Relaxed structures from a DFT study of these cases:
- a layer of atomic N on the Al-terminated θ-CuAl2(001) surface; 5.5 N atoms/nm²
- subsurface interstitial N under the Al-terminated θ-CuAl2(001) surface
- inward diffusion of N at the Al-terminated θ-CuAl2(001) surface
- outward diffusion of N at the Al-terminated θ-CuAl2(001) surface
- the transition state for diffusion of N into the Al-terminated θ-CuAl2(001) surface

They can include metastable forms, forms that only their symmetry keeps from distorting, and reference structures, such as a clean host or a free molecule. Many lattices were held, and may come from another functional. Learned potentials proposed many of the starting structures, and made any amorphous part.

A slab (48 Al, 20 Cu and 4 N atoms), relaxed in rev-vdW-DF2 with the first 24 atoms held:
72
Lattice="8.5418 0 0 0 8.5418 0 0 0 25.7" pbc="T T F"
Al 2.135 0.783 5.5
Al 5.054 2.135 5.5
Al 7.758 2.135 5.5
Al 2.135 3.488 5.5
Al 6.406 5.054 5.5
Al 0.783 6.406 5.5
Al 3.488 6.406 5.5
Al 6.406 7.758 5.5
Cu 0 0 6.717
Cu 4.271 0 6.717
Cu 0 4.271 6.717
Cu 4.271 4.271 6.717
Al 6.406 0.783 7.934
Al 0.783 2.135 7.934
Al 3.488 2.135 7.934
Al 6.406 3.488 7.934
Al 2.135 5.054 7.934
Al 5.054 6.406 7.934
Al 7.758 6.406 7.934
Al 2.135 7.758 7.934
Cu 0 0 9.15
Cu 4.271 0 9.15
Cu 0 4.271 9.15
Cu 4.271 4.271 9.15
Al 2.135 0.796 10.352
Al 5.011 2.139 10.359
Al 7.745 2.136 10.352
Al 2.133 3.531 10.36
Al 6.406 5.068 10.352
Al 0.74 6.409 10.36
Al 3.474 6.407 10.352
Al 6.404 7.802 10.36
Cu 0.012 0.018 11.564
Cu 4.283 4.289 11.564
Cu 8.524 4.26 11.564
Cu 4.254 8.531 11.564
Al 6.408 0.787 12.771
Al 0.801 2.134 12.804
Al 3.487 2.135 12.772
Al 6.409 3.472 12.805
Al 2.137 5.058 12.771
Al 5.072 6.405 12.804
Al 7.756 6.406 12.772
Al 2.138 7.743 12.805
Cu 4.277 0.018 13.996
Cu 0.007 4.289 13.996
Cu 4.255 4.267 13.996
Cu 8.526 8.538 13.996
Al 5.155 2.168 15.113
Al 2.105 3.389 15.112
Al 0.884 6.439 15.113
Al 6.376 7.661 15.112
Al 2.111 0.638 15.263
Al 7.907 2.163 15.264
Al 6.382 4.909 15.263
Al 3.636 6.434 15.264
Cu 4.333 0.135 16.477
Cu 4.138 4.21 16.477
Cu 0.062 4.406 16.477
Cu 8.409 8.481 16.477
Al 6.339 1.051 17.492
Al 3.221 2.206 17.492
Al 2.067 5.322 17.492
Al 7.492 6.476 17.492
Al 0.212 2.394 18.011
Al 6.151 4.06 18.009
Al 4.482 6.664 18.011
Al 1.88 8.332 18.009
N 1.801 1.59 18.501
N 6.953 2.472 18.501
N 6.071 5.861 18.501
N 2.682 6.743 18.501

A slab (48 Al, 20 Cu and 4 N atoms), relaxed in rev-vdW-DF2 with the first 24 atoms held:
72
Lattice="8.5418 0 0 0 8.5418 0 0 0 25.7" pbc="T T F"
Al 2.135 0.783 5.5
Al 5.054 2.135 5.5
Al 7.758 2.135 5.5
Al 2.135 3.488 5.5
Al 6.406 5.054 5.5
Al 0.783 6.406 5.5
Al 3.488 6.406 5.5
Al 6.406 7.758 5.5
Cu 0 0 6.717
Cu 4.271 0 6.717
Cu 0 4.271 6.717
Cu 4.271 4.271 6.717
Al 6.406 0.783 7.934
Al 0.783 2.135 7.934
Al 3.488 2.135 7.934
Al 6.406 3.488 7.934
Al 2.135 5.054 7.934
Al 5.054 6.406 7.934
Al 7.758 6.406 7.934
Al 2.135 7.758 7.934
Cu 0 0 9.15
Cu 4.271 0 9.15
Cu 0 4.271 9.15
Cu 4.271 4.271 9.15
Al 2.132 0.769 10.338
Al 7.747 2.137 10.349
Al 3.475 6.404 10.348
Al 6.403 7.772 10.338
Al 5.011 2.142 10.365
Al 2.13 3.498 10.372
Al 6.402 5.042 10.373
Al 0.739 6.399 10.365
Cu 8.536 0.011 11.557
Cu 4.263 4.287 11.573
Cu 8.534 4.253 11.574
Cu 4.265 8.529 11.557
Al 6.403 0.796 12.761
Al 0.8 2.145 12.81
Al 3.476 2.147 12.784
Al 6.407 3.483 12.811
Al 2.136 5.055 12.811
Al 5.07 6.394 12.809
Al 7.746 6.393 12.784
Al 2.131 7.743 12.761
Cu 4.26 0.008 13.967
Cu 4.266 4.262 14.034
Cu 8.537 4.277 14.034
Cu 8.53 8.531 13.967
Al 5.168 2.154 15.096
Al 0.897 6.385 15.097
Al 2.102 0.723 15.197
Al 2.113 3.479 15.21
Al 6.384 5.06 15.209
Al 6.372 7.817 15.197
Al 7.9 2.13 15.264
Al 3.629 6.409 15.264
Cu 4.258 0.164 16.399
Cu 8.529 8.375 16.399
Cu 4.212 4.261 16.603
Cu 8.483 4.278 16.602
Al 3.237 2.181 17.513
Al 6.267 3.251 17.506
Al 1.995 5.288 17.506
Al 7.506 6.357 17.511
Al 6.253 0.251 17.967
Al 0.178 2.028 17.993
Al 4.449 6.508 17.995
Al 1.983 8.287 17.967
N 1.853 1.517 18.533
N 6.944 1.862 18.51
N 2.673 6.676 18.511
N 6.123 7.021 18.532

A slab (48 Al, 20 Cu and 4 N atoms), relaxed in rev-vdW-DF2 with the first 24 atoms held:
72
Lattice="8.5418 0 0 0 8.5418 0 0 0 25.7" pbc="T T F"
Al 2.135 0.783 5.5
Al 5.054 2.135 5.5
Al 7.758 2.135 5.5
Al 2.135 3.488 5.5
Al 6.406 5.054 5.5
Al 0.783 6.406 5.5
Al 3.488 6.406 5.5
Al 6.406 7.758 5.5
Cu 0 0 6.717
Cu 4.271 0 6.717
Cu 0 4.271 6.717
Cu 4.271 4.271 6.717
Al 6.406 0.783 7.934
Al 0.783 2.135 7.934
Al 3.488 2.135 7.934
Al 6.406 3.488 7.934
Al 2.135 5.054 7.934
Al 5.054 6.406 7.934
Al 7.758 6.406 7.934
Al 2.135 7.758 7.934
Cu 0 0 9.15
Cu 4.271 0 9.15
Cu 0 4.271 9.15
Cu 4.271 4.271 9.15
Al 2.134 0.763 10.329
Al 7.783 2.142 10.34
Al 0.794 6.406 10.343
Al 6.396 7.76 10.338
Al 5.055 2.137 10.357
Al 2.143 3.493 10.372
Al 6.411 5.028 10.371
Al 3.522 6.408 10.366
Cu 4.267 0.018 11.56
Cu 0.016 4.281 11.57
Cu 4.27 4.269 11.58
Cu 8.523 8.534 11.556
Al 2.133 7.746 12.729
Al 6.375 0.803 12.752
Al 0.789 2.146 12.751
Al 3.482 2.159 12.801
Al 6.404 3.495 12.806
Al 2.138 5.069 12.823
Al 5.048 6.421 12.806
Al 7.739 6.386 12.788
Cu 8.536 8.54 13.946
Cu 4.233 0.003 13.999
Cu 4.3 4.288 14.031
Cu 8.535 4.257 14.013
Al 2.136 0.89 15.045
Al 7.668 2.145 15.067
Al 4.939 2.125 15.235
Al 2.195 3.613 15.22
Al 6.448 5.135 15.162
Al 0.691 6.335 15.244
Al 3.393 6.366 15.162
Al 6.339 7.874 15.167
Cu 0.064 0.039 16.268
Cu 0.057 4.135 16.541
Cu 3.975 8.414 16.494
Cu 4.485 4.326 16.6
Al 5.388 6.553 17.448
Al 6.597 3.202 17.475
Al 1.336 2.236 17.616
Al 2.378 4.901 17.7
Al 4.268 1.872 17.938
Al 8.33 6.09 18.041
Al 2.007 7.976 17.995
N 0.518 0.633 18.17
Al 7.209 0.347 18.485
N 6.054 1.773 18.521
N 6.839 7.078 18.471
N 1.554 6.296 18.564

A slab (48 Al, 20 Cu and 4 N atoms), relaxed in rev-vdW-DF2 with the first 24 atoms held:
72
Lattice="8.5418 0 0 0 8.5418 0 0 0 25.7" pbc="T T F"
Al 2.135 0.783 5.5
Al 5.054 2.135 5.5
Al 7.758 2.135 5.5
Al 2.135 3.488 5.5
Al 6.406 5.054 5.5
Al 0.783 6.406 5.5
Al 3.488 6.406 5.5
Al 6.406 7.758 5.5
Cu 0 0 6.717
Cu 4.271 0 6.717
Cu 0 4.271 6.717
Cu 4.271 4.271 6.717
Al 6.406 0.783 7.934
Al 0.783 2.135 7.934
Al 3.488 2.135 7.934
Al 6.406 3.488 7.934
Al 2.135 5.054 7.934
Al 5.054 6.406 7.934
Al 7.758 6.406 7.934
Al 2.135 7.758 7.934
Cu 0 0 9.15
Cu 4.271 0 9.15
Cu 0 4.271 9.15
Cu 4.271 4.271 9.15
Al 5.054 2.131 10.35
Al 7.776 2.129 10.343
Al 0.791 6.4 10.334
Al 6.401 7.752 10.344
Al 2.142 0.754 10.357
Al 2.143 3.476 10.36
Al 6.408 5.027 10.366
Al 3.536 6.402 10.363
Cu 8.537 8.527 11.54
Cu 4.284 0.004 11.574
Cu 0.009 4.262 11.564
Cu 4.284 4.253 11.577
Al 0.815 2.131 12.738
Al 2.139 7.72 12.737
Al 6.405 0.77 12.787
Al 3.527 2.133 12.788
Al 6.431 3.477 12.801
Al 2.167 5.038 12.765
Al 5.067 6.407 12.792
Al 7.721 6.401 12.764
Cu 0.019 0.004 13.941
Cu 0.022 4.267 13.986
Cu 4.354 4.269 14.028
Cu 4.263 8.506 14.015
Al 2.147 0.743 15.081
Al 7.704 2.038 15.076
Al 2.179 3.48 15.096
Al 0.819 6.414 15.076
Al 4.981 2.088 15.192
Al 6.545 5.131 15.233
Al 3.541 6.302 15.226
Al 6.422 7.844 15.239
Cu 0.166 3.908 16.426
Cu 0.019 8.522 16.445
Cu 4.185 4.156 16.517
Cu 4.217 8.318 16.501
N 6.965 4.882 17.18
Al 1.301 1.909 17.433
Al 6.462 3.078 17.364
Al 2.067 7.523 17.477
Al 5.401 6.131 17.632
Al 2.178 4.573 17.781
Al 4.058 1.904 17.881
Al 6.513 0.221 18.056
Al 8.053 6.235 18.086
N 1.331 6.082 18.404
N 5.821 1.846 18.545
N 6.552 7.081 18.738

A slab (48 Al, 20 Cu and 4 N atoms), relaxed in rev-vdW-DF2 with the first 24 atoms held:
72
Lattice="8.5418 0 0 0 8.5418 0 0 0 25.7" pbc="T T F"
Al 2.135 0.783 5.5
Al 5.054 2.135 5.5
Al 7.758 2.135 5.5
Al 2.135 3.488 5.5
Al 6.406 5.054 5.5
Al 0.783 6.406 5.5
Al 3.488 6.406 5.5
Al 6.406 7.758 5.5
Cu 0 0 6.717
Cu 4.271 0 6.717
Cu 0 4.271 6.717
Cu 4.271 4.271 6.717
Al 6.406 0.783 7.934
Al 0.783 2.135 7.934
Al 3.488 2.135 7.934
Al 6.406 3.488 7.934
Al 2.135 5.054 7.934
Al 5.054 6.406 7.934
Al 7.758 6.406 7.934
Al 2.135 7.758 7.934
Cu 0 0 9.15
Cu 4.271 0 9.15
Cu 0 4.271 9.15
Cu 4.271 4.271 9.15
Al 2.144 0.782 10.338
Al 5.061 2.148 10.346
Al 7.791 2.145 10.35
Al 6.418 7.773 10.345
Al 2.146 3.512 10.376
Al 6.413 5.027 10.362
Al 0.802 6.408 10.355
Al 3.526 6.404 10.363
Cu 4.28 0.016 11.542
Cu 0.026 0.013 11.554
Cu 0.015 4.276 11.592
Cu 4.286 4.278 11.567
Al 6.424 0.854 12.728
Al 0.822 2.145 12.791
Al 3.511 2.176 12.782
Al 6.413 3.513 12.798
Al 2.156 5.04 12.803
Al 5.099 6.414 12.758
Al 7.796 6.403 12.785
Al 2.144 7.736 12.764
Cu 4.296 0.014 13.93
Cu 0.018 0.043 13.961
Cu 4.315 4.32 14.026
Cu 0.029 4.221 14.055
Al 6.458 7.719 15.019
Al 2.27 0.861 15.11
Al 3.508 6.431 15.145
Al 7.731 2.075 15.235
Al 5.025 2.186 15.171
Al 2.224 3.615 15.248
Al 6.506 4.969 15.247
Al 0.797 6.43 15.152
Cu 0.308 8.499 16.371
Cu 4.442 8.525 16.373
Cu 0.14 4.434 16.56
Cu 4.455 4.391 16.583
N 7.966 1.705 17.187
Al 5.548 6.529 17.395
Al 1.263 2.19 17.459
Al 6.695 3.216 17.641
Al 2.445 7.88 17.59
Al 2.389 4.905 17.775
Al 4.005 2.11 17.861
Al 6.61 0.558 18.04
Al 0.006 6.488 18.001
N 6.939 7.304 18.373
N 5.667 2.032 18.643
N 1.783 6.458 18.567

A slab (48 Al, 20 Cu and 4 N atoms), relaxed in rev-vdW-DF2 with the first 24 atoms held:
72
Lattice="8.5418 0 0 0 8.5418 0 0 0 25.7" pbc="T T F"
Al 2.135 0.783 5.5
Al 5.054 2.135 5.5
Al 7.758 2.135 5.5
Al 2.135 3.488 5.5
Al 6.406 5.054 5.5
Al 0.783 6.406 5.5
Al 3.488 6.406 5.5
Al 6.406 7.758 5.5
Cu 0 0 6.717
Cu 4.271 0 6.717
Cu 0 4.271 6.717
Cu 4.271 4.271 6.717
Al 6.406 0.783 7.934
Al 0.783 2.135 7.934
Al 3.488 2.135 7.934
Al 6.406 3.488 7.934
Al 2.135 5.054 7.934
Al 5.054 6.406 7.934
Al 7.758 6.406 7.934
Al 2.135 7.758 7.934
Cu 0 0 9.15
Cu 4.271 0 9.15
Cu 0 4.271 9.15
Cu 4.271 4.271 9.15
Al 2.134 0.765 10.347
Al 3.506 6.405 10.34
Al 5.059 2.137 10.357
Al 7.791 2.139 10.372
Al 2.128 3.486 10.36
Al 6.408 5.022 10.372
Al 0.766 6.401 10.368
Al 6.405 7.762 10.354
Cu 4.261 4.269 11.543
Cu 4.279 0.001 11.565
Cu 8.53 4.275 11.589
Cu 8.519 8.534 11.578
Al 3.487 2.136 12.721
Al 2.105 5.029 12.715
Al 5.076 6.401 12.742
Al 2.118 7.776 12.703
Al 6.396 0.81 12.787
Al 0.81 2.152 12.779
Al 6.395 3.487 12.778
Al 7.757 6.403 12.827
Cu 0.02 0.073 14.004
Cu 4.246 4.291 13.971
Cu 4.278 8.506 13.998
Cu 8.535 4.213 14.063
Al 3.104 6.353 14.888
Al 6.37 5.132 15.115
Al 7.524 2.146 15.185
Al 4.645 2.155 15.225
Al 6.413 7.903 15.236
Al 2.164 0.485 15.261
Al 2.144 3.679 15.295
Al 0.393 6.406 15.362
N 2.805 2.065 16.149
Cu 8.506 0.141 16.497
Cu 4.216 4.707 16.464
Cu 4.202 7.861 16.469
Cu 8.4 4.174 16.619
Al 6.165 3.293 17.403
Al 1.145 2.15 17.479
Al 2.127 4.896 17.828
Al 6.377 0.187 17.877
Al 3.668 1.504 17.904
Al 5.323 6.175 17.886
Al 2.079 7.921 17.856
Al 8.25 6.416 18.072
N 5.465 1.78 18.208
N 1.466 6.396 18.649
N 6.661 7.069 18.715

A slab (48 Al, 20 Cu and 4 N atoms), relaxed in rev-vdW-DF2 with the first 24 atoms held:
72
Lattice="8.5418 0 0 0 8.5418 0 0 0 25.7" pbc="T T F"
Al 2.135 0.783 5.5
Al 5.054 2.135 5.5
Al 7.758 2.135 5.5
Al 2.135 3.488 5.5
Al 6.406 5.054 5.5
Al 0.783 6.406 5.5
Al 3.488 6.406 5.5
Al 6.406 7.758 5.5
Cu 0 0 6.717
Cu 4.271 0 6.717
Cu 0 4.271 6.717
Cu 4.271 4.271 6.717
Al 6.406 0.783 7.934
Al 0.783 2.135 7.934
Al 3.488 2.135 7.934
Al 6.406 3.488 7.934
Al 2.135 5.054 7.934
Al 5.054 6.406 7.934
Al 7.758 6.406 7.934
Al 2.135 7.758 7.934
Cu 0 0 9.15
Cu 4.271 0 9.15
Cu 0 4.271 9.15
Cu 4.271 4.271 9.15
Al 2.143 0.765 10.345
Al 5.084 2.136 10.333
Al 6.414 7.761 10.33
Al 7.781 2.141 10.354
Al 2.14 3.5 10.372
Al 6.414 5.036 10.353
Al 0.79 6.407 10.365
Al 3.532 6.403 10.375
Cu 4.313 0.03 11.555
Cu 8.532 0.014 11.563
Cu 4.309 4.241 11.573
Cu 8.533 4.268 11.58
Al 3.438 2.146 12.717
Al 0.842 2.153 12.714
Al 2.157 7.743 12.699
Al 6.427 0.653 12.796
Al 6.427 3.637 12.844
Al 2.164 5.072 12.752
Al 5.1 6.408 12.768
Al 7.796 6.412 12.815
N 6.394 2.12 13.993
Cu 0.101 4.328 14.022
Cu 4.258 4.372 14.011
Cu 0.113 8.517 13.973
Cu 4.239 8.463 13.957
Al 2.212 0.829 15.095
Al 4.853 2.148 15.115
Al 7.923 2.165 15.135
Al 2.206 3.589 15.186
Al 6.495 5.145 15.216
Al 3.397 6.399 15.196
Al 0.702 6.423 15.307
Al 6.515 7.794 15.267
Cu 0.124 0.166 16.433
Cu 4.342 8.443 16.393
Cu 4.424 4.296 16.528
Cu 0.036 4.2 16.552
Al 1.383 2.153 17.445
Al 5.362 6.384 17.491
Al 6.557 3.411 17.608
Al 2.275 4.954 17.615
Al 2.257 7.9 17.57
Al 4.16 1.98 17.797
Al 6.612 0.313 17.935
Al 8.378 6.426 17.984
N 5.914 1.927 18.473
N 1.634 6.436 18.507
N 6.739 7.087 18.508

A slab (48 Al, 20 Cu and 4 N atoms), relaxed in rev-vdW-DF2 with the first 24 atoms held:
72
Lattice="8.5418 0 0 0 8.5418 0 0 0 25.7" pbc="T T F"
Al 2.135 0.783 5.5
Al 5.054 2.135 5.5
Al 7.758 2.135 5.5
Al 2.135 3.488 5.5
Al 6.406 5.054 5.5
Al 0.783 6.406 5.5
Al 3.488 6.406 5.5
Al 6.406 7.758 5.5
Cu 0 0 6.717
Cu 4.271 0 6.717
Cu 0 4.271 6.717
Cu 4.271 4.271 6.717
Al 6.406 0.783 7.934
Al 0.783 2.135 7.934
Al 3.488 2.135 7.934
Al 6.406 3.488 7.934
Al 2.135 5.054 7.934
Al 5.054 6.406 7.934
Al 7.758 6.406 7.934
Al 2.135 7.758 7.934
Cu 0 0 9.15
Cu 4.271 0 9.15
Cu 0 4.271 9.15
Cu 4.271 4.271 9.15
Al 2.142 0.762 10.344
Al 0.813 6.406 10.349
Al 3.496 6.396 10.343
Al 5.093 2.129 10.351
Al 7.812 2.14 10.37
Al 2.137 3.494 10.353
Al 6.413 5.033 10.39
Al 6.414 7.749 10.365
Cu 4.29 0.025 11.549
Cu 4.277 4.216 11.562
Cu 0.029 4.32 11.599
Cu 0.018 8.497 11.574
Al 0.934 2.136 12.623
Al 6.47 0.811 12.749
Al 4.913 6.379 12.686
Al 7.715 6.413 12.717
Al 3.611 2.12 12.827
Al 6.474 3.45 12.768
Al 2.194 5.033 12.809
Al 2.189 7.744 12.752
Cu 0.221 0.194 13.974
Cu 0.202 4.05 14.027
Cu 4.399 4.28 14.031
Cu 4.388 8.473 13.984
N 7.401 6.434 14.608
Al 2.338 0.743 15.198
Al 5.046 2.089 15.226
Al 7.779 2.113 15.181
Al 6.583 4.824 15.239
Al 3.443 6.327 15.178
Al 2.325 3.545 15.261
Al 6.599 8.047 15.252
Al 0.659 6.375 15.376
Cu 4.408 8.264 16.443
Cu 0.24 0.161 16.515
Cu 0.165 4.098 16.634
Cu 4.502 4.26 16.597
Al 1.462 2.115 17.531
Al 6.64 3.121 17.539
Al 2.395 4.897 17.727
Al 5.297 6.266 17.66
Al 2.326 7.87 17.688
Al 4.199 1.821 17.88
Al 6.686 0.126 17.963
Al 8.454 6.281 18.052
N 5.958 1.726 18.524
N 6.79 6.885 18.524
N 1.696 6.38 18.576

A slab (48 Al, 20 Cu and 4 N atoms), relaxed in rev-vdW-DF2 with the first 24 atoms held:
72
Lattice="8.5418 0 0 0 8.5418 0 0 0 25.7" pbc="T T F"
Al 2.135 0.783 5.5
Al 5.054 2.135 5.5
Al 7.758 2.135 5.5
Al 2.135 3.488 5.5
Al 6.406 5.054 5.5
Al 0.783 6.406 5.5
Al 3.488 6.406 5.5
Al 6.406 7.758 5.5
Cu 0 0 6.717
Cu 4.271 0 6.717
Cu 0 4.271 6.717
Cu 4.271 4.271 6.717
Al 6.406 0.783 7.934
Al 0.783 2.135 7.934
Al 3.488 2.135 7.934
Al 6.406 3.488 7.934
Al 2.135 5.054 7.934
Al 5.054 6.406 7.934
Al 7.758 6.406 7.934
Al 2.135 7.758 7.934
Cu 0 0 9.15
Cu 4.271 0 9.15
Cu 0 4.271 9.15
Cu 4.271 4.271 9.15
Al 6.406 7.766 10.292
Al 2.132 0.771 10.351
Al 5.05 2.116 10.368
Al 7.792 2.121 10.367
Al 2.133 3.496 10.389
Al 6.405 5.064 10.363
Al 0.768 6.388 10.352
Al 3.515 6.385 10.356
Cu 4.307 4.233 11.602
Cu 8.497 4.25 11.596
Cu 0.024 8.518 11.559
Cu 4.236 8.525 11.56
Al 2.124 7.616 12.713
Al 6.402 0.462 12.813
Al 0.76 2.109 12.771
Al 3.483 2.1 12.795
Al 6.393 3.321 12.824
Al 7.935 6.355 12.836
Al 2.117 4.92 12.86
Al 4.841 6.347 12.851
N 6.387 7.158 13.582
Cu 0.196 8.535 14.023
Cu 4.068 8.509 14.017
Cu 4.282 4.173 14.087
Cu 8.491 4.158 14.079
Al 4.97 1.982 15.227
Al 7.692 2 15.172
Al 3.324 6.234 15.234
Al 2.16 0.702 15.296
Al 2.127 3.439 15.273
Al 6.418 4.724 15.39
Al 0.646 6.245 15.373
Al 6.49 7.522 15.438
Cu 4.287 8.196 16.443
Cu 0.012 8.528 16.498
Cu 0.006 4.033 16.702
Cu 4.276 4.064 16.677
Al 1.206 2.007 17.558
Al 6.492 3.064 17.637
Al 5.267 6.138 17.572
Al 2.199 4.942 17.659
Al 2.204 7.89 17.751
Al 4.032 1.713 17.897
Al 6.568 0.038 18.083
Al 8.283 6.238 18.091
N 5.791 1.631 18.552
N 1.529 6.394 18.587
N 6.622 6.805 18.641

A slab (48 Al, 20 Cu and 4 N atoms), relaxed in rev-vdW-DF2 with the first 24 atoms held:
72
Lattice="8.5418 0 0 0 8.5418 0 0 0 25.7" pbc="T T F"
Al 2.135 0.783 5.5
Al 5.054 2.135 5.5
Al 7.758 2.135 5.5
Al 2.135 3.488 5.5
Al 6.406 5.054 5.5
Al 0.783 6.406 5.5
Al 3.488 6.406 5.5
Al 6.406 7.758 5.5
Cu 0 0 6.717
Cu 4.271 0 6.717
Cu 0 4.271 6.717
Cu 4.271 4.271 6.717
Al 6.406 0.783 7.934
Al 0.783 2.135 7.934
Al 3.488 2.135 7.934
Al 6.406 3.488 7.934
Al 2.135 5.054 7.934
Al 5.054 6.406 7.934
Al 7.758 6.406 7.934
Al 2.135 7.758 7.934
Cu 0 0 9.15
Cu 4.271 0 9.15
Cu 0 4.271 9.15
Cu 4.271 4.271 9.15
Al 2.145 0.775 10.337
Al 2.14 3.49 10.344
Al 0.811 6.405 10.333
Al 6.416 7.767 10.349
Al 5.062 2.138 10.361
Al 7.803 2.139 10.372
Al 6.411 5.027 10.367
Al 3.506 6.403 10.358
Cu 0.042 4.303 11.57
Cu 4.256 4.279 11.571
Cu 0.044 8.52 11.564
Cu 4.267 8.535 11.562
Al 6.447 0.807 12.724
Al 6.444 3.482 12.744
Al 5.127 6.407 12.72
Al 7.725 6.413 12.717
Al 3.524 2.148 12.806
Al 0.835 2.155 12.752
Al 2.155 4.918 12.822
Al 2.161 7.881 12.814
Cu 0.015 0.115 13.973
Cu 4.384 0.051 13.965
Cu 4.386 4.234 14.003
Cu 8.538 4.185 14.013
N 2.089 6.398 14.007
Al 6.488 5.118 15.103
Al 3.656 6.393 15.102
Al 2.282 0.84 15.18
Al 5.089 2.138 15.205
Al 7.773 2.141 15.239
Al 2.247 3.497 15.248
Al 0.573 6.423 15.178
Al 6.514 7.882 15.191
Cu 0.202 0.104 16.427
Cu 4.365 8.392 16.406
Cu 0.11 4.255 16.532
Cu 4.41 4.334 16.52
Al 5.491 6.35 17.442
Al 1.271 2.141 17.488
Al 6.568 3.321 17.486
Al 2.343 4.898 17.688
Al 2.348 7.959 17.659
Al 4.148 1.953 17.817
Al 6.65 0.291 17.925
Al 8.49 6.418 17.946
N 5.915 1.897 18.464
N 1.734 6.438 18.491
N 6.852 7.056 18.472

A slab (48 Al, 20 Cu and 4 N atoms), relaxed in rev-vdW-DF2 with the first 24 atoms held:
72
Lattice="8.5418 0 0 0 8.5418 0 0 0 25.7" pbc="T T F"
Al 2.135 0.783 5.5
Al 5.054 2.135 5.5
Al 7.758 2.135 5.5
Al 2.135 3.488 5.5
Al 6.406 5.054 5.5
Al 0.783 6.406 5.5
Al 3.488 6.406 5.5
Al 6.406 7.758 5.5
Cu 0 0 6.717
Cu 4.271 0 6.717
Cu 0 4.271 6.717
Cu 4.271 4.271 6.717
Al 6.406 0.783 7.934
Al 0.783 2.135 7.934
Al 3.488 2.135 7.934
Al 6.406 3.488 7.934
Al 2.135 5.054 7.934
Al 5.054 6.406 7.934
Al 7.758 6.406 7.934
Al 2.135 7.758 7.934
Cu 0 0 9.15
Cu 4.271 0 9.15
Cu 0 4.271 9.15
Cu 4.271 4.271 9.15
Al 2.137 0.744 10.359
Al 5.065 2.135 10.353
Al 7.798 2.133 10.359
Al 2.136 3.476 10.354
Al 6.409 5.017 10.359
Al 0.794 6.406 10.353
Al 3.527 6.404 10.359
Al 6.407 7.749 10.354
Cu 4.286 0.012 11.563
Cu 0.015 4.283 11.563
Cu 4.259 4.255 11.563
Cu 8.53 8.526 11.564
Al 6.403 0.799 12.804
Al 0.784 2.139 12.771
Al 3.469 2.139 12.804
Al 6.404 3.485 12.77
Al 2.132 5.071 12.801
Al 5.055 6.408 12.77
Al 7.74 6.41 12.805
Al 2.133 7.755 12.769
Cu 0.016 0.007 13.996
Cu 4.286 4.278 13.995
Cu 8.536 4.256 13.995
Cu 4.264 8.526 13.995
Al 2.167 0.882 15.11
Al 7.661 2.105 15.112
Al 6.439 5.152 15.111
Al 3.388 6.375 15.111
Al 4.912 2.111 15.259
Al 2.16 3.633 15.261
Al 0.64 6.383 15.261
Al 6.431 7.902 15.26
Cu 0.132 0.06 16.475
Cu 8.484 4.139 16.474
Cu 4.405 4.329 16.473
Cu 4.213 8.41 16.472
Al 1.056 2.066 17.486
Al 6.481 3.216 17.487
Al 5.323 6.333 17.485
Al 2.209 7.493 17.488
Al 6.648 0.207 18
Al 4.062 1.889 18.001
Al 2.386 4.485 18.003
Al 8.333 6.164 18.001
N 5.859 1.799 18.498
N 2.474 2.686 18.497
N 1.589 6.073 18.497
N 6.739 6.952 18.498

A slab (48 Al, 20 Cu and 4 N atoms), relaxed in rev-vdW-DF2 with the first 24 atoms held:
72
Lattice="8.5418 0 0 0 8.5418 0 0 0 25.7" pbc="T T F"
Al 2.135 0.783 5.5
Al 5.054 2.135 5.5
Al 7.758 2.135 5.5
Al 2.135 3.488 5.5
Al 6.406 5.054 5.5
Al 0.783 6.406 5.5
Al 3.488 6.406 5.5
Al 6.406 7.758 5.5
Cu 0 0 6.717
Cu 4.271 0 6.717
Cu 0 4.271 6.717
Cu 4.271 4.271 6.717
Al 6.406 0.783 7.934
Al 0.783 2.135 7.934
Al 3.488 2.135 7.934
Al 6.406 3.488 7.934
Al 2.135 5.054 7.934
Al 5.054 6.406 7.934
Al 7.758 6.406 7.934
Al 2.135 7.758 7.934
Cu 0 0 9.15
Cu 4.271 0 9.15
Cu 0 4.271 9.15
Cu 4.271 4.271 9.15
Al 2.139 0.763 10.349
Al 5.054 2.138 10.348
Al 7.781 2.131 10.343
Al 0.785 6.398 10.341
Al 6.401 7.753 10.342
Al 2.153 3.488 10.362
Al 6.416 5.035 10.368
Al 3.539 6.407 10.367
Cu 8.537 8.513 11.538
Cu 4.285 0.016 11.576
Cu 0.02 4.276 11.575
Cu 4.302 4.271 11.592
Al 0.83 2.128 12.69
Al 2.153 7.713 12.714
Al 6.41 0.774 12.768
Al 3.541 2.162 12.796
Al 6.447 3.5 12.804
Al 2.183 5.046 12.773
Al 5.076 6.436 12.813
Al 7.72 6.385 12.822
Cu 0.016 8.535 13.941
Cu 4.273 0.009 14.021
Cu 0.063 4.268 14.027
Cu 4.36 4.303 14.048
Al 7.68 2.061 14.924
Al 2.121 0.822 14.96
Al 0.931 6.442 15.015
Al 2.204 3.555 15.138
Al 5.001 2.149 15.203
Al 6.597 5.074 15.319
Al 3.698 6.406 15.329
Al 6.378 7.898 15.306
Cu 4.095 0.056 16.521
Cu 4.234 4.262 16.516
Cu 0.032 8.519 16.451
Cu 0.177 3.703 16.555
N 7.308 4.943 17.085
Al 1.789 1.849 17.445
Al 2.104 7.497 17.432
Al 7.524 1.917 17.662
Al 2.196 4.622 17.792
Al 4.496 2.249 17.895
Al 5.724 5.373 17.999
Al 8.13 6.38 18.049
Al 5.851 8.352 18.256
N 1.394 6.126 18.447
N 6.05 1.607 18.673
N 6.487 6.79 18.88
